Relaxed structures from a DFT study of NiCp2 adsorbed on hydroxylated monoclinic HfO2(-111), with 2.3 terminal OH and 2.3 bridging OH per nm²

They can include metastable forms and reference structures, such as a clean host or a free molecule. Learned potentials proposed many of the starting structures, and made any amorphous part.

A slab (C10H22Hf36NiO78, net moment 2 μB), relaxed in r2SCAN+rVV10 with the first 45 atoms held:
147
Lattice="11.8704 0 0 -4.9449 11.0328 0 0 0 32" pbc="T T F"
H 5.751 0.775 5.004
H 0.148 4.439 5
H 6.411 8.122 5.001
O 6.536 0.742 5.556
O 0.933 4.409 5.553
O 7.196 8.091 5.554
H 7.313 2.317 5.789
H 1.708 5.995 5.787
H -3.897 9.674 5.787
O 7.827 3.063 6.194
O 2.221 6.74 6.193
O -3.384 10.418 6.194
O 10.59 0.437 6.717
O 4.985 4.115 6.717
O -0.62 7.793 6.717
O 4.18 0.523 6.891
O -1.425 4.201 6.891
O 4.84 7.878 6.891
O 1.743 1.992 7.309
Hf 9.5 2.307 7.263
O 8.008 5.67 7.308
Hf 3.895 5.984 7.263
O 2.403 9.348 7.307
Hf -1.71 9.662 7.263
Hf 6.26 0.164 7.485
O 8.253 0.694 7.528
Hf 3.756 2.563 7.468
Hf 0.655 3.841 7.484
O 2.648 4.372 7.528
Hf -1.849 6.241 7.467
Hf 6.92 7.519 7.484
O -2.957 8.05 7.527
Hf 4.416 9.918 7.467
Hf 0.508 0.409 7.787
Hf 6.774 4.087 7.787
Hf 1.168 7.764 7.787
O 5.817 2.115 8.188
O 0.213 5.793 8.187
O 6.478 9.47 8.187
O -0.555 2.245 8.378
O 5.71 5.923 8.378
O 0.104 9.6 8.378
O 8.502 3.201 8.729
O 2.897 6.879 8.728
O -2.708 10.556 8.728
O 3.699 2.762 9.435
O -1.908 6.442 9.433
O 4.358 10.119 9.435
O 6.612 0.148 9.792
O 1.008 3.824 9.786
O 7.273 7.503 9.787
O 0.206 0.297 9.938
O 6.47 3.975 9.937
O 0.865 7.66 9.941
Hf 5.492 1.975 10.294
Hf -0.113 5.655 10.293
Hf 6.152 9.332 10.294
Hf -0.268 2.275 10.541
Hf 5.997 5.952 10.545
O 4.224 0.413 10.619
O -1.381 4.09 10.615
O 4.887 7.769 10.622
Hf 0.388 9.637 10.575
O 9.624 1.68 10.675
O 4.019 5.36 10.673
Hf 2.904 7.176 10.749
O -1.585 9.034 10.683
Hf 8.511 3.493 10.752
Hf -2.693 10.847 10.755
Hf 8.36 0.119 10.986
Hf 2.757 3.799 10.981
Hf -2.85 7.469 10.983
O 1.772 1.788 11.356
O 8.034 5.467 11.354
O 2.426 9.152 11.358
O 7.233 1.95 11.511
O 1.63 5.636 11.496
O -3.973 9.305 11.509
O 4.56 3.007 11.845
O -1.056 6.68 11.841
O 5.215 10.362 11.844
O -0.281 2.534 12.569
O 5.982 6.199 12.578
O 0.373 9.908 12.613
O 8.804 3.52 12.922
O 3.2 7.197 12.918
O -2.397 10.868 12.943
O 2.42 3.679 13.062
O -3.187 7.325 13.076
O 3.094 11.017 13.084
Hf 1.465 1.677 13.498
Hf 7.736 5.355 13.513
Hf 2.123 9.036 13.507
O -0.007 5.064 13.74
O 6.262 8.742 13.741
O 5.607 1.394 13.81
Hf 7.597 1.923 13.81
Hf 4.499 3.227 13.803
Hf 1.984 5.604 13.797
Hf -1.111 6.883 13.802
Hf -3.61 9.272 13.794
Hf 5.16 10.559 13.805
O 0.249 0.084 14.017
Hf -1.257 3.466 14.03
O 6.518 3.769 14.018
Hf 5.006 7.144 14.033
O 0.903 7.443 14.004
Hf -0.613 10.848 14.129
O 9.682 1.564 14.404
O 4.055 5.249 14.419
O -1.547 8.885 14.397
O 3.258 1.71 14.489
O -2.341 5.338 14.577
O 3.93 9.015 14.569
O 0.418 2.714 15.095
O 6.679 6.385 15.1
O 1.136 10.043 15.102
H 0.942 3.472 15.473
H 7.198 7.142 15.488
H 1.666 10.777 15.5
O 1.707 4.994 15.731
O 7.974 8.647 15.73
O 7.402 1.33 15.759
H 8.255 1.277 16.2
H 2.526 4.931 16.23
H -3.076 8.539 16.219
H -0.914 9.851 16.701
H -3.475 10.72 16.898
C -1.235 10.874 16.851
C 2.358 0.286 17.033
H 5.654 0.941 17.125
C 4.575 0.941 17.16
C 2.398 1.642 17.428
C 3.761 2.046 17.505
H 1.537 2.265 17.618
H 4.12 3.026 17.786
Ni 3.399 0.468 18.93
H -2.325 8.948 20.024
H 0.276 9.631 20.146
C -1.935 9.908 20.324
C -0.56 10.268 20.389
C 2.241 0.009 20.701
H 1.164 0.061 20.729
C 4.463 0.592 20.806
H 5.368 1.165 20.931
C 3.138 1.07 20.995
H 2.861 2.07 21.291

A slab (C10H22Hf36NiO78, net moment 2 μB), relaxed in r2SCAN+rVV10 with the first 45 atoms held:
147
Lattice="11.8704 0 0 -4.9449 11.0328 0 0 0 32" pbc="T T F"
H 5.751 0.775 5.004
H 0.148 4.439 5
H 6.411 8.122 5.001
O 6.536 0.742 5.556
O 0.933 4.409 5.553
O 7.196 8.091 5.554
H 7.313 2.317 5.789
H 1.708 5.995 5.787
H -3.897 9.674 5.787
O 7.827 3.063 6.194
O 2.221 6.74 6.193
O -3.384 10.418 6.194
O 10.59 0.437 6.717
O 4.985 4.115 6.717
O -0.62 7.793 6.717
O 4.18 0.523 6.891
O -1.425 4.201 6.891
O 4.84 7.878 6.891
O 1.743 1.992 7.309
Hf 9.5 2.307 7.263
O 8.008 5.67 7.308
Hf 3.895 5.984 7.263
O 2.403 9.348 7.307
Hf -1.71 9.662 7.263
Hf 6.26 0.164 7.485
O 8.253 0.694 7.528
Hf 3.756 2.563 7.468
Hf 0.655 3.841 7.484
O 2.648 4.372 7.528
Hf -1.849 6.241 7.467
Hf 6.92 7.519 7.484
O -2.957 8.05 7.527
Hf 4.416 9.918 7.467
Hf 0.508 0.409 7.787
Hf 6.774 4.087 7.787
Hf 1.168 7.764 7.787
O 5.817 2.115 8.188
O 0.213 5.793 8.187
O 6.478 9.47 8.187
O -0.555 2.245 8.378
O 5.71 5.923 8.378
O 0.104 9.6 8.378
O 8.502 3.201 8.729
O 2.897 6.879 8.728
O -2.708 10.556 8.728
O 3.698 2.764 9.436
O -1.906 6.44 9.434
O 4.357 10.12 9.433
O 6.613 0.148 9.787
O 1.007 3.826 9.792
O 7.274 7.501 9.786
O 0.204 0.304 9.941
O 6.471 3.975 9.938
O 0.865 7.653 9.937
Hf 5.492 1.977 10.295
Hf -0.113 5.653 10.294
Hf 6.152 9.333 10.293
Hf 5.997 5.952 10.541
Hf 0.391 9.63 10.545
O 4.226 0.413 10.622
Hf -0.272 2.282 10.575
O -1.381 4.09 10.619
O 4.884 7.767 10.615
O 9.625 1.679 10.683
O 4.019 5.358 10.674
O -1.586 9.037 10.673
Hf -2.701 10.854 10.749
Hf 8.517 3.491 10.756
Hf 2.906 7.171 10.751
Hf 8.36 0.114 10.983
Hf 2.754 3.796 10.987
Hf -2.848 7.477 10.98
O 1.766 1.797 11.358
O 8.037 5.465 11.356
O 2.429 9.145 11.354
O 7.238 1.95 11.509
O 1.628 5.628 11.511
O -3.976 9.313 11.496
O 4.555 3.007 11.844
O -1.045 6.685 11.844
O 5.209 10.357 11.841
O -0.287 2.552 12.613
O 5.984 6.211 12.569
O 0.377 9.877 12.578
O 8.814 3.512 12.943
O 3.199 7.198 12.922
O -2.406 10.874 12.918
O 2.433 3.661 13.084
O -3.185 7.356 13.062
O 3.078 11.002 13.076
Hf 1.463 1.68 13.507
Hf 7.731 5.354 13.498
Hf 2.131 9.033 13.513
O 5.601 1.386 13.74
O 6.259 8.741 13.74
Hf 7.6 1.917 13.794
Hf 4.5 3.204 13.805
O 0.002 5.071 13.81
Hf 1.992 5.601 13.81
Hf -1.106 6.904 13.802
Hf -3.621 9.282 13.797
Hf 5.154 10.561 13.802
O 0.243 0.087 14.004
O 6.514 3.761 14.017
Hf 5.008 7.144 14.03
O 0.913 7.447 14.017
Hf -0.599 10.822 14.033
Hf -1.273 3.492 14.129
O 9.664 1.529 14.396
O 4.077 5.242 14.404
O -1.55 8.926 14.419
O -2.347 5.387 14.489
O 3.27 1.66 14.569
O 3.924 9.016 14.577
O 0.476 2.688 15.102
O 6.683 6.392 15.095
O 1.074 10.063 15.099
H 1.006 3.421 15.499
H 7.208 7.15 15.474
H 1.593 10.82 15.488
O 7.313 1.294 15.73
O 7.972 8.671 15.731
O 1.796 5.007 15.759
H 8.132 1.187 16.222
H 2.648 4.955 16.2
H -3.079 8.609 16.231
H 10.277 2.488 16.697
C 9.966 3.514 16.85
H 7.725 3.382 16.894
C 8.619 3.972 17.032
H 0.051 4.594 17.128
C -1.028 4.604 17.162
C 8.672 5.327 17.429
C -1.83 5.717 17.507
H 7.819 5.958 17.619
H -1.461 6.692 17.79
Ni 9.659 4.139 18.93
H 9.649 1.444 19.949
C 9.672 2.47 20.282
H -0.012 2.926 20.344
H 7.509 2.982 20.483
C -1.029 3.253 20.493
C 8.542 3.282 20.569
C -1.439 4.548 20.907
C 9.011 4.567 20.952
H -0.787 5.38 21.126
H 8.396 5.414 21.211

A slab (C10H22Hf36NiO78, net moment 2 μB), relaxed in r2SCAN+rVV10 with the first 45 atoms held:
147
Lattice="11.8704 0 0 -4.9449 11.0328 0 0 0 32" pbc="T T F"
H 5.751 0.775 5.004
H 0.148 4.439 5
H 6.411 8.122 5.001
O 6.536 0.742 5.556
O 0.933 4.409 5.553
O 7.196 8.091 5.554
H 7.313 2.317 5.789
H 1.708 5.995 5.787
H -3.897 9.674 5.787
O 7.827 3.063 6.194
O 2.221 6.74 6.193
O -3.384 10.418 6.194
O 10.59 0.437 6.717
O 4.985 4.115 6.717
O -0.62 7.793 6.717
O 4.18 0.523 6.891
O -1.425 4.201 6.891
O 4.84 7.878 6.891
O 1.743 1.992 7.309
Hf 9.5 2.307 7.263
O 8.008 5.67 7.308
Hf 3.895 5.984 7.263
O 2.403 9.348 7.307
Hf -1.71 9.662 7.263
Hf 6.26 0.164 7.485
O 8.253 0.694 7.528
Hf 3.756 2.563 7.468
Hf 0.655 3.841 7.484
O 2.648 4.372 7.528
Hf -1.849 6.241 7.467
Hf 6.92 7.519 7.484
O -2.957 8.05 7.527
Hf 4.416 9.918 7.467
Hf 0.508 0.409 7.787
Hf 6.774 4.087 7.787
Hf 1.168 7.764 7.787
O 5.817 2.115 8.188
O 0.213 5.793 8.187
O 6.478 9.47 8.187
O -0.555 2.245 8.378
O 5.71 5.923 8.378
O 0.104 9.6 8.378
O 8.502 3.201 8.729
O 2.897 6.879 8.728
O -2.708 10.556 8.728
O 3.698 2.767 9.434
O -1.904 6.452 9.441
O 4.361 10.12 9.433
O 6.613 0.147 9.782
O 1.005 3.832 9.79
O 7.28 7.503 9.794
O 0.206 0.298 9.939
O 6.471 3.978 9.938
O 0.865 7.654 9.942
Hf 5.49 1.976 10.294
Hf -0.123 5.664 10.313
Hf 6.156 9.33 10.297
Hf -0.267 2.279 10.541
Hf 6 5.956 10.544
Hf 0.392 9.632 10.546
O 4.224 0.413 10.614
O -1.383 4.091 10.618
O 4.885 7.769 10.614
O 9.626 1.682 10.674
O 4.019 5.36 10.674
Hf 2.908 7.173 10.749
O -1.581 9.036 10.686
Hf 8.51 3.494 10.751
Hf -2.698 10.85 10.751
Hf 8.362 0.119 10.979
Hf 2.754 3.796 10.982
Hf -2.837 7.467 11.01
O 1.769 1.796 11.35
O 8.036 5.47 11.361
O 2.432 9.151 11.352
O 7.232 1.946 11.5
O 1.631 5.629 11.513
O -3.968 9.304 11.509
O 4.55 3.007 11.845
O 5.21 10.364 11.842
O -1.058 6.671 11.887
O -0.274 2.545 12.572
O 5.982 6.209 12.574
O 0.386 9.903 12.575
O 8.795 3.506 12.91
O 3.206 7.206 12.915
O -2.409 10.896 12.919
O 2.423 3.658 13.081
O -3.184 7.331 13.113
O 3.089 11.016 13.079
Hf 1.471 1.684 13.508
Hf 7.73 5.352 13.508
Hf 2.132 9.04 13.501
O 5.594 1.397 13.742
O 6.247 8.749 13.721
Hf 7.587 1.926 13.798
Hf 4.493 3.212 13.807
O -0.006 5.072 13.795
Hf 1.987 5.608 13.789
Hf -3.624 9.292 13.8
Hf 5.152 10.565 13.805
Hf -1.124 6.894 13.892
O 0.235 0.102 13.992
Hf -1.266 3.46 14.03
O 6.505 3.771 14.013
Hf 5.008 7.149 14.032
O 0.913 7.455 13.991
Hf -0.603 10.825 14.036
O 9.662 1.568 14.412
O 4.06 5.248 14.401
O -1.555 8.947 14.388
O 3.262 1.67 14.578
O -2.365 5.293 14.562
O 3.919 9.02 14.579
O 0.413 2.705 15.105
O 6.684 6.399 15.102
O 1.092 10.084 15.09
H 0.942 3.45 15.492
H 7.193 7.168 15.479
H 1.607 10.841 15.482
O 7.309 1.335 15.733
O 1.75 4.995 15.732
O 7.93 8.726 15.719
H 2.575 4.934 16.22
H -0.222 5.895 16.183
H 8.114 1.282 16.255
H -3.168 8.639 16.289
C -0.681 6.743 16.679
H 1.028 8.18 16.758
C 0.037 7.908 17.083
H 9.147 6.016 17.238
C -1.954 6.767 17.329
C -0.788 8.652 17.954
C -2.018 7.944 18.116
H -0.533 9.591 18.423
H -2.85 8.249 18.732
H 0.389 3.93 18.793
Ni -0.367 6.71 18.82
H 2.354 5.75 18.986
C 0.391 4.792 19.444
C 1.431 5.754 19.545
C -0.659 5.187 20.317
H -1.596 4.671 20.456
C 1.025 6.745 20.478
H 1.589 7.622 20.757
C -0.268 6.397 20.953
H -0.855 6.958 21.664

A slab (C10H22Hf36NiO78, net moment 2 μB), relaxed in r2SCAN+rVV10 with the first 45 atoms held:
147
Lattice="11.8704 0 0 -4.9449 11.0328 0 0 0 32" pbc="T T F"
H 5.751 0.775 5.004
H 0.148 4.439 5
H 6.411 8.122 5.001
O 6.536 0.742 5.556
O 0.933 4.409 5.553
O 7.196 8.091 5.554
H 7.313 2.317 5.789
H 1.708 5.995 5.787
H -3.897 9.674 5.787
O 7.827 3.063 6.194
O 2.221 6.74 6.193
O -3.384 10.418 6.194
O 10.59 0.437 6.717
O 4.985 4.115 6.717
O -0.62 7.793 6.717
O 4.18 0.523 6.891
O -1.425 4.201 6.891
O 4.84 7.878 6.891
O 1.743 1.992 7.309
Hf 9.5 2.307 7.263
O 8.008 5.67 7.308
Hf 3.895 5.984 7.263
O 2.403 9.348 7.307
Hf -1.71 9.662 7.263
Hf 6.26 0.164 7.485
O 8.253 0.694 7.528
Hf 3.756 2.563 7.468
Hf 0.655 3.841 7.484
O 2.648 4.372 7.528
Hf -1.849 6.241 7.467
Hf 6.92 7.519 7.484
O -2.957 8.05 7.527
Hf 4.416 9.918 7.467
Hf 0.508 0.409 7.787
Hf 6.774 4.087 7.787
Hf 1.168 7.764 7.787
O 5.817 2.115 8.188
O 0.213 5.793 8.187
O 6.478 9.47 8.187
O -0.555 2.245 8.378
O 5.71 5.923 8.378
O 0.104 9.6 8.378
O 8.502 3.201 8.729
O 2.897 6.879 8.728
O -2.708 10.556 8.728
O 3.698 2.764 9.436
O -1.906 6.44 9.434
O 4.357 10.119 9.433
O 6.613 0.148 9.787
O 1.007 3.826 9.792
O 7.274 7.501 9.786
O 0.204 0.304 9.941
O 6.471 3.975 9.939
O 0.865 7.653 9.937
Hf 5.492 1.977 10.295
Hf -0.113 5.653 10.294
Hf 6.152 9.332 10.293
Hf 5.997 5.952 10.541
Hf 0.391 9.63 10.545
O 4.226 0.413 10.622
Hf -0.272 2.282 10.575
O -1.381 4.09 10.619
O 4.885 7.767 10.615
O 9.625 1.678 10.683
O 4.019 5.358 10.674
O -1.586 9.037 10.673
Hf -2.701 10.854 10.749
Hf 8.517 3.491 10.756
Hf 2.906 7.171 10.751
Hf 8.36 0.114 10.983
Hf 2.754 3.796 10.987
Hf -2.848 7.476 10.98
O 1.766 1.797 11.358
O 8.037 5.465 11.356
O 2.429 9.145 11.354
O 7.238 1.95 11.509
O 1.628 5.628 11.511
O -3.976 9.313 11.496
O 4.555 3.007 11.844
O -1.045 6.684 11.844
O 5.209 10.357 11.84
O -0.287 2.552 12.613
O 5.984 6.21 12.57
O 0.377 9.877 12.577
O 8.814 3.513 12.943
O 3.199 7.198 12.922
O -2.406 10.874 12.918
O 2.433 3.661 13.084
O -3.185 7.356 13.062
O 3.078 11.002 13.076
Hf 1.463 1.68 13.507
Hf 7.731 5.354 13.499
Hf 2.131 9.032 13.513
O 5.601 1.386 13.74
O 6.259 8.741 13.74
Hf 7.6 1.916 13.794
Hf 4.5 3.204 13.805
O 0.002 5.071 13.81
Hf 1.992 5.6 13.81
Hf -1.106 6.904 13.802
Hf -3.621 9.281 13.797
Hf 5.154 10.561 13.802
O 0.242 0.087 14.005
O 6.514 3.761 14.018
Hf 5.008 7.144 14.03
O 0.913 7.447 14.017
Hf -0.599 10.821 14.033
Hf -1.274 3.492 14.129
O 9.664 1.529 14.395
O 4.076 5.242 14.404
O -1.55 8.926 14.419
O -2.347 5.388 14.49
O 3.27 1.66 14.569
O 3.924 9.015 14.577
O 0.476 2.688 15.102
O 6.683 6.392 15.095
O 1.073 10.062 15.099
H 1.006 3.421 15.499
H 7.207 7.149 15.474
H 1.593 10.819 15.487
O 7.314 1.291 15.73
O 7.972 8.671 15.731
O 1.795 5.007 15.759
H 8.133 1.183 16.22
H 2.647 4.954 16.201
H -3.079 8.608 16.231
H 10.281 2.485 16.691
C 9.967 3.51 16.846
H 7.726 3.372 16.888
C 8.619 3.964 17.029
H 0.049 4.593 17.131
C -1.03 4.601 17.163
C 8.668 5.317 17.432
C -1.836 5.71 17.513
H 7.812 5.945 17.624
H -1.47 6.685 17.801
Ni 9.657 4.122 18.927
H 8.947 1.532 19.983
H -0.35 2.299 20.15
C 9.301 2.501 20.298
C -1.209 2.907 20.388
H 7.41 3.621 20.688
C 8.489 3.604 20.674
C -1.182 4.26 20.82
C 9.345 4.692 20.993
H -0.298 4.861 20.965
H 9.031 5.679 21.296
